Relaxed point defects in InGa7O12 (P-1)

Each is one defect in a periodic cell, named by the atoms that it adds and removes. Nearby atoms may have rearranged, and its site needn't be the most stable one. Unless it was free, the lattice is the bulk crystal's, which may come from another functional.

One interstitial Ga atom (Ga43In6O72, charge +2, atomic moments summing to 0.7 μB), loosely relaxed in r2SCAN:
121
Lattice="-5.5299 1.9304 8.0028 -6.7356 5.2293 -8.0212 -10.6785 -7.115 -0.0168" pbc="T T T"
O -16.611 -2.517 -6.946
Ga -12.654 0.018 -6.393
Ga -10.657 2.757 -6.394
O -14.318 -1.06 -5.878
Ga -7.309 4.939 -5.696
O -9.059 2.602 -5.534
O -14.883 -3.797 -5.052
In -15.837 0.119 -5.084
O -11.845 3.367 -5.105
O -17.709 -0.53 -4.922
O -9.688 -0.416 -4.893
O -12.434 0.582 -4.551
Ga -14.166 -2.247 -4.384
Ga -13.285 2.303 -4.373
Ga -5.679 2.241 -4.34
O -6.975 3.822 -4.272
O -15.012 1.41 -3.676
O -7.416 1.387 -3.734
Ga -8.726 2.98 -3.654
Ga -18.651 0.259 -3.559
Ga -10.836 0.284 -3.641
O -9.619 4.725 -3.559
O -12.589 -2.405 -3.515
O -15.413 -1.311 -3.305
O -10.194 1.899 -2.995
O -2.51 1.926 -2.955
O -12.902 2.7 -2.534
O -5.267 2.715 -2.513
In -9.289 -2.577 -2.393
Ga -7.273 0.146 -2.383
In -16.955 -2.574 -2.34
Ga -14.855 0.161 -2.249
O -18.354 -0.87 -2.125
O -10.636 -0.873 -2.144
O -8.181 3.558 -1.775
Ga -14.341 -4.561 -1.675
O -11.136 -3.567 -1.721
Ga -11.302 2.538 -1.661
Ga -9.366 5.232 -1.675
Ga -12.321 -1.904 -1.644
O -5.733 -0.288 -1.49
O -20.97 -0.151 -1.532
O -13.244 -0.198 -1.517
O -16.158 0.719 -1.077
O -8.487 0.678 -1.077
O -13.898 -2.878 -1.039
O -10.857 4.208 -0.989
Ga -11.133 -4.871 -0.384
O -16.62 -1.959 -0.361
Ga -7.975 2.322 -0.394
Ga -15.627 2.361 -0.402
O -8.762 -1.987 -0.308
Ga -2.378 -0.376 -0.33
Ga -17.641 -0.323 -0.298
Ga -9.992 -0.254 -0.317
O -3.57 1.322 -0.268
O -13.628 5.122 -0.324
O -11.209 1.341 -0.226
O -18.896 1.374 -0.231
Ga -6.8 -2.027 0.206
O -19.395 -1.276 0.205
O -11.652 -1.337 0.22
O -4.135 -1.33 0.168
Ga -5.265 0.478 0.236
O -6.264 2.133 0.24
Ga -20.597 0.358 0.282
Ga -12.936 0.401 0.294
O -13.946 2.059 0.279
Ga -14.957 -2.26 0.355
Ga -11.932 4.87 0.361
O -9.423 -5.026 0.475
O -12.216 -4.184 0.939
Ga -8.945 -3.294 0.947
O -16.714 3.027 0.937
O -14.405 -0.637 1.049
O -9.058 2.948 0.972
O -6.729 -0.475 1.082
O -9.626 0.205 1.509
O -2.114 0.153 1.487
O -17.264 0.261 1.49
O -7.162 -3.397 1.572
Ga -11.754 -2.543 1.645
Ga -8.618 4.621 1.632
Ga -13.65 -5.226 1.687
O -14.795 -3.481 1.746
Ga -10.558 1.93 1.682
O -11.738 3.627 1.751
O -12.25 0.928 2.123
O -4.633 0.943 2.129
Ga -15.656 -0.078 2.302
Ga -8.024 -0.074 2.349
In -13.638 2.657 2.285
In -6.007 2.664 2.281
O -10.028 -2.901 2.4
O -17.684 -2.612 2.47
O -12.759 -1.887 3.004
O -7.553 1.513 3.123
O -10.294 2.454 3.547
O -13.46 -4.676 3.561
Ga -12.111 -0.237 3.57
Ga -4.479 -0.241 3.579
Ga -14.277 -2.936 3.664
O -7.888 -1.401 3.651
O -15.535 -1.335 3.681
O -16.002 -3.785 4.279
Ga -9.591 -2.256 4.325
Ga -17.254 -2.21 4.311
O -10.476 -0.536 4.353
Ga -8.667 2.252 4.372
O -13.231 0.464 4.846
O -5.603 0.462 4.854
O -11.089 -3.361 4.957
O -13.847 -2.514 5.531
Ga -5.142 2.056 5.638
In -7.147 -0.687 5.678
O -8.551 1.05 5.815
O -9.028 -1.673 6.181
Ga -10.177 0.037 6.198
Ga -12.198 -2.715 6.302
O -11.623 -1.053 6.868
O -6.38 2.548 6.944

One interstitial In atom (Ga42In7O72, charge +3), loosely relaxed in r2SCAN:
121
Lattice="-5.5299 1.9304 8.0028 -6.7356 5.2293 -8.0212 -10.6785 -7.115 -0.0168" pbc="T T T"
O -16.58 -2.5 -6.965
Ga -12.676 -0.044 -6.304
Ga -10.683 2.605 -6.316
O -13.875 1.634 -6.194
O -14.335 -1.061 -5.837
Ga -7.156 5.077 -5.658
In -15.714 0.617 -5.549
O -9.094 2.552 -5.473
O -11.92 3.516 -5.237
O -9.643 -0.458 -4.851
O -17.406 -0.421 -4.918
O -12.361 0.602 -4.485
Ga -14.24 -2.23 -4.38
Ga -5.678 2.233 -4.387
Ga -13.327 2.28 -4.361
O -6.979 3.835 -4.292
O -15.044 1.41 -3.668
O -7.403 1.359 -3.696
O -12.604 -2.419 -3.574
Ga -18.447 0.298 -3.581
Ga -10.785 0.29 -3.621
Ga -8.687 2.969 -3.628
O -9.603 4.69 -3.495
O -15.391 -1.427 -3.192
O -10.16 1.904 -2.96
O -5.237 2.739 -2.573
O -12.831 2.794 -2.59
In -16.952 -2.553 -2.353
In -9.354 -2.612 -2.386
Ga -7.389 0.067 -2.377
Ga -14.929 0.132 -2.332
O -10.692 -0.899 -2.172
O -18.342 -0.879 -2.146
O -8.126 3.509 -1.75
O -15.836 3.559 -1.751
O -11.29 -3.68 -1.735
Ga -12.395 -1.775 -1.733
Ga -9.345 5.257 -1.653
O -13.302 -0.119 -1.561
Ga -11.299 2.525 -1.638
O -21 -0.168 -1.504
O -5.707 -0.139 -1.492
Ga -13.056 -4.579 -1.351
Ga -5.115 1.636 -1.205
O -11.572 -6.258 -1.05
O -13.812 -2.903 -1.052
O -16.161 0.665 -1.072
O -8.556 0.589 -1.039
O -10.803 4.184 -0.952
O -6.301 -2.916 -0.927
Ga -15.658 2.292 -0.387
Ga -8.103 2.255 -0.392
Ga -10.702 -4.75 -0.272
O -9.239 -2.203 -0.328
O -16.596 -2.031 -0.345
Ga -17.607 -0.354 -0.281
Ga -10.057 -0.395 -0.261
Ga -2.307 -0.392 -0.271
O -3.49 1.391 -0.303
O -13.555 5.174 -0.323
O -18.824 1.317 -0.218
O -11.236 1.331 -0.217
O -3.991 -1.469 0.189
O -19.369 -1.307 0.189
O -11.776 -1.287 0.199
O -6.313 1.938 0.227
Ga -14.899 -2.294 0.32
Ga -20.528 0.354 0.306
Ga -12.974 0.395 0.28
O -13.959 2.071 0.274
O -9.092 -5.041 0.38
Ga -7.591 -2.534 0.389
Ga -11.875 4.888 0.37
O -12.096 -4.167 0.849
In -5.482 -0.182 0.838
O -14.428 -0.654 1.026
O -16.716 2.924 0.988
O -9.074 2.903 1.004
O -7.326 -0.839 1.058
O -17.264 0.205 1.527
O -2.03 0.213 1.524
Ga -11.609 -2.498 1.619
O -9.823 0.176 1.575
Ga -8.629 4.599 1.615
O -14.755 -3.561 1.704
Ga -10.627 1.92 1.68
Ga -13.549 -5.192 1.753
O -11.758 3.626 1.753
O -12.314 0.936 2.155
Ga -15.64 -0.086 2.297
O -4.561 0.957 2.309
In -13.649 2.644 2.288
In -5.979 2.619 2.312
O -17.656 -2.676 2.365
O -10.016 -2.734 2.5
Ga -8.296 -0.165 2.471
O -20.419 -1.882 2.922
O -12.749 -1.891 2.948
O -7.581 1.439 3.069
O -10.292 2.449 3.549
O -13.294 -4.654 3.559
Ga -12.122 -0.26 3.571
Ga -14.201 -2.955 3.674
O -15.525 -1.363 3.666
O -7.933 -1.383 3.791
Ga -4.484 -0.262 3.774
O -15.954 -3.804 4.246
Ga -17.251 -2.19 4.153
Ga -9.648 -2.264 4.36
Ga -8.659 2.223 4.366
O -10.531 -0.508 4.469
O -13.234 0.381 4.898
O -5.657 0.509 4.941
O -7.999 3.853 4.935
O -11.108 -3.302 5.069
O -13.87 -2.532 5.537
Ga -15.846 -4.997 5.676
In -7.208 -0.69 5.73
O -8.586 1.082 5.877
Ga -10.261 -0.033 6.321
Ga -12.242 -2.689 6.393

One interstitial In atom (Ga42In7O72, charge +1), loosely relaxed in r2SCAN:
121
Lattice="-5.5299 1.9304 8.0028 -6.7356 5.2293 -8.0212 -10.6785 -7.115 -0.0168" pbc="T T T"
In -12.475 0.641 -6.97
O -5.936 4.554 -6.94
Ga -10.454 2.996 -6.393
O -14.488 -1.172 -5.675
In -15.784 0.712 -5.706
Ga -7.201 5.057 -5.661
O -8.888 2.76 -5.517
O -11.772 3.361 -5.12
Ga -12.734 -1.196 -4.983
O -17.368 -0.436 -4.955
O -9.556 -0.413 -4.858
O -12.299 0.566 -4.55
Ga -5.75 2.145 -4.351
Ga -13.325 2.36 -4.384
Ga -14.846 -2.463 -4.23
O -6.892 3.899 -4.232
O -15.028 1.399 -3.758
Ga -18.458 0.256 -3.66
O -7.433 1.39 -3.721
O -12.904 -2.428 -3.629
Ga -10.659 0.366 -3.602
Ga -8.67 3.054 -3.648
O -9.606 4.769 -3.567
O -15.582 -1.406 -2.995
O -10.163 2.002 -3.002
O -12.91 2.751 -2.567
O -5.165 2.8 -2.6
In -9.355 -2.59 -2.388
Ga -7.28 0.108 -2.393
Ga -14.952 0.183 -2.343
In -17.046 -2.658 -2.159
O -18.366 -0.863 -2.155
O -10.729 -0.888 -2.23
O -11.266 -3.558 -1.845
Ga -14.301 -4.585 -1.671
Ga -12.397 -1.871 -1.672
Ga -11.332 2.555 -1.659
O -8.228 3.536 -1.738
Ga -9.402 5.281 -1.707
O -21.004 -0.162 -1.565
O -13.31 -0.182 -1.607
O -5.692 -0.226 -1.55
O -8.531 0.632 -1.125
O -13.898 -2.894 -1.023
O -16.138 0.782 -1.027
O -10.872 4.223 -0.994
O -6.142 -3.093 -0.804
Ga -15.362 2.405 -0.555
Ga -10.996 -4.785 -0.409
O -9.052 -2.026 -0.374
Ga -17.671 -0.284 -0.358
Ga -2.329 -0.291 -0.358
O -18.934 1.3 -0.36
Ga -8.045 2.24 -0.387
Ga -10.003 -0.347 -0.31
O -11.156 1.31 -0.28
O -13.654 5.149 -0.344
O -16.68 -1.935 -0.222
O -3.562 1.347 -0.246
O -4.08 -1.224 0.141
O -13.713 2.1 0.132
O -11.728 -1.297 0.17
O -19.407 -1.238 0.201
Ga -20.677 0.357 0.249
Ga -12.88 0.38 0.218
Ga -5.304 0.409 0.235
O -6.301 2.088 0.199
O -9.309 -5.092 0.299
Ga -14.953 -2.24 0.348
Ga -7.377 -2.154 0.303
Ga -11.969 4.86 0.354
O -12.111 -4.146 0.92
O -14.398 -0.588 0.962
O -6.81 -0.568 1.013
O -9.087 2.927 0.963
O -16.068 3.161 0.993
O -9.648 0.211 1.503
O -2.039 0.202 1.501
O -17.213 0.365 1.533
Ga -13.599 -5.192 1.638
Ga -11.652 -2.492 1.623
Ga -8.62 4.61 1.571
O -14.782 -3.487 1.718
Ga -10.595 1.905 1.658
O -11.771 3.591 1.719
O -7.237 -3.34 1.783
O -12.28 0.925 2.097
O -4.628 0.942 2.102
In -13.678 2.722 2.17
In -6.008 2.658 2.227
Ga -15.521 -0.057 2.29
Ga -8.037 -0.069 2.318
O -17.704 -2.612 2.442
O -10.039 -2.661 2.464
O -12.802 -1.845 2.919
O -9.833 5.06 2.877
O -7.567 1.53 3.082
O -13.325 -4.669 3.498
O -10.355 2.374 3.544
Ga -14.237 -2.964 3.605
Ga -12.14 -0.223 3.554
Ga -4.476 -0.214 3.576
O -15.601 -1.309 3.651
O -7.889 -1.323 3.678
O -15.977 -3.791 4.215
Ga -17.286 -2.26 4.278
Ga -9.635 -2.207 4.283
Ga -8.712 2.219 4.34
O -10.579 -0.528 4.468
O -5.605 0.497 4.829
O -13.218 0.395 4.914
O -11.081 -3.335 4.983
O -8.063 3.829 4.998
O -13.898 -2.508 5.449
In -7.171 -0.614 5.637
Ga -5.158 2.093 5.616
O -8.567 1.074 5.808
O -9.054 -1.619 6.148
Ga -12.275 -2.69 6.212
Ga -10.243 0.052 6.286
O -17.052 -4.48 6.894

One interstitial In atom (Ga42In7O72, charge +2, atomic moments summing to 0.7 μB), loosely relaxed in r2SCAN:
121
Lattice="-5.5299 1.9304 8.0028 -6.7356 5.2293 -8.0212 -10.6785 -7.115 -0.0168" pbc="T T T"
In -12.496 0.639 -6.976
O -5.933 4.555 -6.941
Ga -10.463 2.982 -6.395
O -14.483 -1.161 -5.673
In -15.787 0.714 -5.7
Ga -7.194 5.061 -5.662
O -8.907 2.724 -5.513
O -11.778 3.351 -5.119
Ga -12.738 -1.195 -4.985
O -17.363 -0.439 -4.943
O -9.58 -0.405 -4.879
O -12.293 0.554 -4.546
Ga -13.333 2.366 -4.383
Ga -5.743 2.146 -4.349
Ga -14.838 -2.459 -4.228
O -6.904 3.892 -4.238
O -15.023 1.396 -3.754
Ga -18.464 0.259 -3.66
O -7.429 1.39 -3.721
O -12.901 -2.421 -3.632
Ga -10.651 0.371 -3.599
Ga -8.673 3.051 -3.65
O -9.609 4.763 -3.571
O -15.576 -1.408 -2.995
O -10.166 2.003 -2.999
O -12.913 2.745 -2.566
O -5.165 2.808 -2.6
In -9.358 -2.586 -2.389
Ga -7.278 0.11 -2.389
Ga -14.949 0.181 -2.339
In -17.052 -2.649 -2.166
O -18.369 -0.862 -2.158
O -10.733 -0.887 -2.237
O -11.264 -3.558 -1.847
Ga -14.304 -4.587 -1.669
Ga -12.391 -1.872 -1.662
Ga -11.332 2.559 -1.658
O -8.229 3.536 -1.74
Ga -9.406 5.28 -1.713
O -21 -0.157 -1.571
O -13.31 -0.183 -1.603
O -5.696 -0.236 -1.542
O -8.529 0.636 -1.123
O -13.894 -2.896 -1.026
O -16.139 0.781 -1.025
O -10.872 4.226 -0.995
O -6.156 -3.097 -0.801
Ga -15.365 2.406 -0.55
Ga -10.994 -4.786 -0.411
O -9.053 -2.022 -0.376
Ga -17.672 -0.288 -0.366
Ga -2.327 -0.291 -0.358
O -18.93 1.3 -0.365
Ga -8.042 2.245 -0.386
Ga -10 -0.337 -0.307
O -11.161 1.313 -0.279
O -13.651 5.149 -0.344
O -16.679 -1.931 -0.229
O -3.56 1.348 -0.244
O -4.077 -1.227 0.144
O -11.724 -1.296 0.169
O -19.402 -1.229 0.204
Ga -20.684 0.35 0.245
Ga -12.879 0.382 0.22
Ga -5.301 0.405 0.241
O -13.729 2.095 0.156
O -6.301 2.082 0.202
O -9.305 -5.094 0.306
Ga -14.955 -2.243 0.341
Ga -7.381 -2.151 0.302
Ga -11.969 4.859 0.354
O -12.101 -4.147 0.923
O -14.399 -0.594 0.96
O -6.807 -0.576 1.02
O -9.086 2.936 0.96
O -16.112 3.161 0.972
O -9.644 0.215 1.504
O -2.029 0.203 1.498
O -17.211 0.361 1.542
Ga -13.596 -5.195 1.635
Ga -11.649 -2.49 1.623
Ga -8.615 4.613 1.573
O -14.78 -3.485 1.714
Ga -10.587 1.907 1.661
O -11.767 3.592 1.721
O -7.241 -3.343 1.787
O -12.274 0.925 2.097
O -4.625 0.937 2.103
In -13.663 2.707 2.187
In -6.004 2.657 2.227
Ga -15.514 -0.061 2.286
Ga -8.034 -0.067 2.32
O -17.699 -2.613 2.441
O -10.034 -2.658 2.464
O -12.799 -1.845 2.918
O -9.831 5.07 2.875
O -7.562 1.531 3.082
O -13.325 -4.668 3.496
O -10.347 2.379 3.544
Ga -14.235 -2.964 3.6
Ga -12.14 -0.223 3.555
Ga -4.478 -0.22 3.575
O -15.606 -1.3 3.652
O -7.889 -1.322 3.682
O -15.974 -3.788 4.213
Ga -17.277 -2.266 4.277
Ga -9.634 -2.205 4.284
Ga -8.705 2.223 4.34
O -10.585 -0.531 4.478
O -5.605 0.495 4.827
O -13.236 0.412 4.893
O -11.08 -3.334 4.983
O -8.066 3.839 4.994
O -13.899 -2.502 5.445
In -7.169 -0.612 5.639
Ga -5.157 2.09 5.611
O -8.565 1.077 5.808
O -9.051 -1.624 6.148
Ga -12.276 -2.685 6.204
Ga -10.235 0.052 6.292
O -17.047 -4.479 6.89

O in place of one Ga atom (Ga41In6O73, charge +1, atomic moments summing to 1.7 μB), loosely relaxed in r2SCAN:
120
Lattice="-5.5299 1.9304 8.0028 -6.7356 5.2293 -8.0212 -10.6785 -7.115 -0.0168" pbc="T T T"
O -16.565 -2.524 -6.935
Ga -12.687 -0.012 -6.401
Ga -10.725 2.722 -6.394
O -14.374 -0.994 -5.897
Ga -17.793 -1.966 -5.677
In -15.75 0.731 -5.741
O -9.166 2.51 -5.449
O -14.885 -3.775 -5.067
O -11.859 3.356 -5.074
O -17.313 -0.382 -4.898
O -9.723 -0.428 -4.849
O -12.462 0.525 -4.541
Ga -13.322 2.25 -4.504
Ga -14.246 -2.155 -4.427
Ga -5.659 2.25 -4.34
O -6.96 3.877 -4.302
O -14.988 1.429 -3.729
O -7.452 1.416 -3.702
Ga -8.66 3.072 -3.702
O -12.645 -2.405 -3.559
Ga -10.95 0.154 -3.612
Ga -18.437 0.333 -3.644
O -9.617 4.731 -3.572
O -15.38 -1.437 -3.172
O -10.47 1.951 -3.054
O -12.672 2.612 -2.543
O -5.272 2.679 -2.503
Ga -14.898 0.142 -2.374
Ga -7.285 0.134 -2.352
In -16.918 -2.592 -2.32
In -9.309 -2.617 -2.319
O -18.303 -0.85 -2.19
O -10.701 -0.909 -2.143
O -11.354 2.472 -2.072
O -11.199 -3.6 -1.781
O -15.73 3.55 -1.789
O -8.193 3.554 -1.799
Ga -14.339 -4.609 -1.664
Ga -12.38 -1.914 -1.666
Ga -9.256 5.282 -1.722
O -20.997 -0.195 -1.554
O -13.303 -0.2 -1.552
O -5.682 -0.206 -1.531
O -16.137 0.688 -1.103
O -8.568 0.691 -1.129
O -13.889 -2.938 -1.001
O -10.908 4.584 -1.042
Ga -11.025 -4.832 -0.388
Ga -15.629 2.307 -0.388
Ga -8.059 2.299 -0.396
O -16.629 -1.996 -0.325
O -8.994 -2.002 -0.324
Ga -17.61 -0.321 -0.311
Ga -10.005 -0.341 -0.266
Ga -2.36 -0.341 -0.27
O -18.863 1.338 -0.259
O -13.644 5.123 -0.272
O -3.58 1.317 -0.21
O -11.202 1.221 -0.108
O -19.352 -1.256 0.175
O -11.736 -1.346 0.207
O -4.085 -1.304 0.209
O -9.332 -5.104 0.282
Ga -7.301 -2.259 0.324
Ga -20.605 0.384 0.272
Ga -12.934 0.389 0.253
Ga -5.328 0.379 0.273
O -13.952 2.049 0.304
O -6.361 2.033 0.285
Ga -14.938 -2.26 0.363
Ga -11.969 4.884 0.449
O -16.72 2.986 0.94
O -9.145 3.014 0.916
O -12.091 -4.175 0.976
O -14.424 -0.627 1.047
O -6.79 -0.652 1.06
O -1.991 0.215 1.544
O -17.253 0.251 1.49
O -9.597 0.21 1.559
Ga -8.615 4.65 1.621
Ga -13.602 -5.201 1.673
O -14.777 -3.507 1.748
O -7.139 -3.522 1.7
Ga -11.621 -2.506 1.652
Ga -10.573 1.904 1.675
O -11.774 3.621 1.776
O -4.622 0.915 2.138
O -12.27 0.922 2.182
Ga -15.659 -0.099 2.327
In -13.655 2.613 2.323
In -5.998 2.645 2.278
Ga -7.992 -0.113 2.366
O -9.994 -2.654 2.501
O -17.688 -2.641 2.464
O -12.748 -1.881 2.978
O -7.565 1.505 3.114
O -13.318 -4.671 3.536
O -10.292 2.463 3.529
Ga -12.119 -0.258 3.619
Ga -4.486 -0.248 3.595
Ga -14.228 -2.952 3.659
O -15.535 -1.353 3.697
O -7.793 -1.374 3.758
O -15.974 -3.813 4.262
Ga -17.283 -2.207 4.305
Ga -9.591 -2.223 4.34
Ga -8.688 2.2 4.389
O -10.5 -0.511 4.467
O -13.259 0.458 4.873
O -5.636 0.453 4.852
O -11.058 -3.294 5.039
O -8.059 3.821 5.033
O -13.828 -2.53 5.507
Ga -5.187 2.054 5.643
In -7.142 -0.671 5.743
O -8.556 1.036 5.856
Ga -12.208 -2.675 6.345
Ga -10.242 0.045 6.314
O -11.728 -1.012 7.009
O -6.391 2.573 6.95

O in place of one Ga atom (Ga41In6O73, charge -1), loosely relaxed in r2SCAN:
120
Lattice="-5.5299 1.9304 8.0028 -6.7356 5.2293 -8.0212 -10.6785 -7.115 -0.0168" pbc="T T T"
O -16.556 -2.529 -6.96
Ga -12.686 -0.01 -6.391
Ga -10.702 2.731 -6.404
O -14.38 -0.994 -5.889
Ga -17.79 -2.003 -5.697
In -15.764 0.709 -5.718
O -9.126 2.553 -5.493
O -14.886 -3.782 -5.055
O -11.878 3.385 -5.147
O -17.343 -0.408 -4.893
O -9.694 -0.428 -4.866
O -12.451 0.51 -4.541
Ga -13.316 2.243 -4.492
Ga -14.262 -2.157 -4.422
Ga -5.673 2.236 -4.352
O -6.97 3.867 -4.302
O -15.023 1.398 -3.736
O -7.449 1.412 -3.697
Ga -8.706 3.074 -3.682
O -12.664 -2.422 -3.551
Ga -10.895 0.216 -3.622
Ga -18.467 0.292 -3.616
O -9.595 4.784 -3.611
O -15.398 -1.449 -3.161
O -10.403 1.998 -3.248
O -12.714 2.672 -2.691
O -5.271 2.685 -2.512
Ga -14.913 0.133 -2.365
In -16.962 -2.599 -2.32
In -9.326 -2.583 -2.314
Ga -7.277 0.146 -2.342
O -18.335 -0.875 -2.163
O -10.709 -0.89 -2.159
O -11.483 2.088 -2.191
In -13.777 4.521 -2.245
O -11.196 -3.598 -1.787
O -15.709 3.544 -1.784
O -8.187 3.55 -1.801
Ga -14.34 -4.608 -1.678
Ga -12.38 -1.902 -1.672
Ga -9.413 5.267 -1.689
O -20.893 -0.039 -1.611
O -13.333 -0.219 -1.526
O -5.664 -0.207 -1.537
O -16.154 0.686 -1.099
O -8.564 0.689 -1.119
O -10.885 4.402 -1.058
O -13.883 -2.946 -1.004
O -6.186 -2.944 -0.975
Ga -11.023 -4.828 -0.391
Ga -15.63 2.302 -0.385
Ga -8.076 2.31 -0.4
O -16.623 -1.99 -0.327
O -9 -1.989 -0.314
Ga -2.323 -0.356 -0.292
Ga -17.64 -0.33 -0.314
O -13.616 5.123 -0.254
Ga -10.022 -0.31 -0.23
O -3.567 1.318 -0.227
O -18.852 1.365 -0.239
O -11.182 1.198 -0.029
O -11.739 -1.383 0.196
O -4.067 -1.3 0.192
O -19.36 -1.239 0.206
Ga -20.613 0.393 0.244
O -9.336 -5.081 0.294
Ga -7.306 -2.256 0.331
Ga -14.929 -2.248 0.349
Ga -12.889 0.409 0.263
Ga -5.313 0.384 0.266
O -13.955 2.046 0.302
O -6.356 2.035 0.271
Ga -11.858 4.838 0.351
O -16.711 2.99 0.948
O -12.091 -4.178 0.972
O -14.409 -0.625 1.044
O -6.792 -0.637 1.04
O -9.086 2.973 0.987
O -1.978 0.223 1.517
O -17.247 0.253 1.485
O -9.587 0.164 1.62
Ga -8.624 4.645 1.626
Ga -13.597 -5.205 1.666
O -14.776 -3.497 1.736
O -7.153 -3.522 1.708
Ga -11.624 -2.51 1.656
Ga -10.585 1.874 1.669
O -11.76 3.628 1.787
O -4.614 0.921 2.126
O -12.304 0.927 2.24
Ga -15.644 -0.084 2.313
In -13.64 2.644 2.312
In -5.994 2.65 2.268
Ga -7.972 -0.121 2.384
O -10.009 -2.674 2.515
O -17.684 -2.633 2.464
O -12.75 -1.876 2.975
O -7.541 1.507 3.114
O -13.314 -4.649 3.517
O -10.286 2.45 3.543
Ga -12.131 -0.257 3.644
Ga -4.489 -0.26 3.596
Ga -14.229 -2.937 3.661
O -15.536 -1.333 3.692
O -7.804 -1.38 3.767
O -15.961 -3.794 4.256
Ga -17.277 -2.206 4.3
Ga -9.582 -2.231 4.351
Ga -8.675 2.186 4.387
O -10.518 -0.536 4.492
O -5.627 0.504 4.821
O -13.252 0.459 4.914
O -11.071 -3.315 5.041
O -8.052 3.815 5.029
O -13.814 -2.471 5.494
Ga -5.116 2.068 5.649
O -8.526 1.015 5.846
Ga -12.21 -2.672 6.347
Ga -10.214 0.037 6.321
O -6.366 2.581 6.931

O in place of one Ga atom (Ga41In6O73, charge -3), loosely relaxed in r2SCAN:
120
Lattice="-5.5299 1.9304 8.0028 -6.7356 5.2293 -8.0212 -10.6785 -7.115 -0.0168" pbc="T T T"
O -16.517 -2.551 -6.993
Ga -10.874 2.724 -6.425
Ga -12.65 -0.016 -6.259
O -13.591 1.586 -6.082
O -14.387 -1.012 -5.908
Ga -17.686 -1.917 -5.698
O -9.176 2.553 -5.56
O -17.181 -0.316 -4.983
O -9.632 -0.451 -4.891
O -11.74 3.254 -4.894
Ga -14.278 -2.145 -4.455
Ga -5.666 2.255 -4.376
O -12.348 0.39 -4.317
Ga -13.282 2.171 -4.324
O -6.97 3.881 -4.343
Ga -18.295 0.381 -3.694
O -15.074 1.398 -3.74
O -7.406 1.397 -3.741
Ga -8.729 3.015 -3.749
O -12.699 -2.473 -3.558
Ga -10.715 0.255 -3.585
O -9.631 4.713 -3.561
O -15.384 -1.483 -3.147
O -10.1 1.875 -2.922
O -5.25 2.698 -2.552
O -12.923 2.706 -2.495
Ga -14.944 0.143 -2.416
In -16.961 -2.601 -2.339
Ga -7.245 0.144 -2.343
In -9.236 -2.638 -2.206
O -18.304 -0.849 -2.231
O -10.674 -0.914 -2.127
O -11.214 -3.59 -1.798
O -8.149 3.542 -1.792
O -15.768 3.571 -1.802
Ga -14.327 -4.639 -1.707
Ga -12.42 -1.89 -1.719
Ga -11.3 2.559 -1.691
Ga -9.315 5.27 -1.73
O -13.356 -0.2 -1.564
O -5.598 -0.112 -1.61
O -20.958 -0.184 -1.55
O -16.127 0.673 -1.076
O -13.913 -2.953 -1.014
O -8.463 0.627 -1.019
O -10.808 4.21 -1.013
Ga -11.039 -4.817 -0.4
Ga -15.635 2.332 -0.435
Ga -7.966 2.302 -0.388
O -13.553 5.144 -0.398
O -16.652 -1.982 -0.343
Ga -2.317 -0.375 -0.288
Ga -17.636 -0.297 -0.325
Ga -10.104 -0.251 -0.315
O -11.252 1.362 -0.251
O -9.478 -2.058 -0.16
O -18.85 1.325 -0.239
O -3.54 1.315 -0.232
O -9.344 -5.1 0.234
O -19.345 -1.296 0.157
O -4.001 -1.302 0.188
O -11.888 -1.24 0.203
Ga -5.277 0.403 0.22
O -6.242 2.145 0.227
Ga -20.567 0.414 0.262
Ga -13.024 0.379 0.256
O -13.951 2.052 0.263
Ga -11.896 4.877 0.327
Ga -14.985 -2.302 0.361
O -8.39 -2.196 0.821
O -12.131 -4.104 0.903
O -9.079 2.974 0.931
O -14.498 -0.642 1.032
O -16.649 2.919 0.979
O -6.372 -0.489 1.312
O -17.278 0.209 1.528
O -9.658 0.232 1.467
O -1.873 0.272 1.489
Ga -11.719 -2.436 1.618
Ga -8.571 4.629 1.614
Ga -13.536 -5.175 1.688
Ga -10.553 1.911 1.677
O -11.757 3.637 1.722
O -14.791 -3.499 1.767
Ga -8.006 -0.477 2.014
In -8.858 -4.171 2.058
O -12.274 0.946 2.136
O -4.445 1 2.217
In -6.024 2.493 2.324
In -13.658 2.682 2.256
Ga -15.677 -0.118 2.358
O -17.653 -2.709 2.461
O -10.261 -2.739 2.635
O -20.401 -1.86 2.902
O -12.846 -1.79 2.949
O -7.629 1.354 3.023
O -13.192 -4.586 3.512
O -10.289 2.477 3.499
Ga -4.504 -0.263 3.559
Ga -12.147 -0.212 3.618
Ga -14.223 -2.949 3.678
O -7.915 -1.426 3.661
O -15.549 -1.342 3.751
O -15.945 -3.833 4.267
Ga -17.274 -2.235 4.303
Ga -8.668 2.109 4.307
Ga -9.636 -2.197 4.353
O -10.516 -0.447 4.408
O -5.605 0.467 4.845
O -13.298 0.495 4.881
O -8.06 3.765 4.987
O -11.044 -3.283 5.128
O -13.809 -2.531 5.524
In -7.213 -0.665 5.588
Ga -5.135 2.043 5.661
O -8.564 1.029 5.831
Ga -10.316 0.032 6.333
Ga -12.175 -2.586 6.437
O -11.732 -0.947 6.947
O -6.381 2.595 6.916
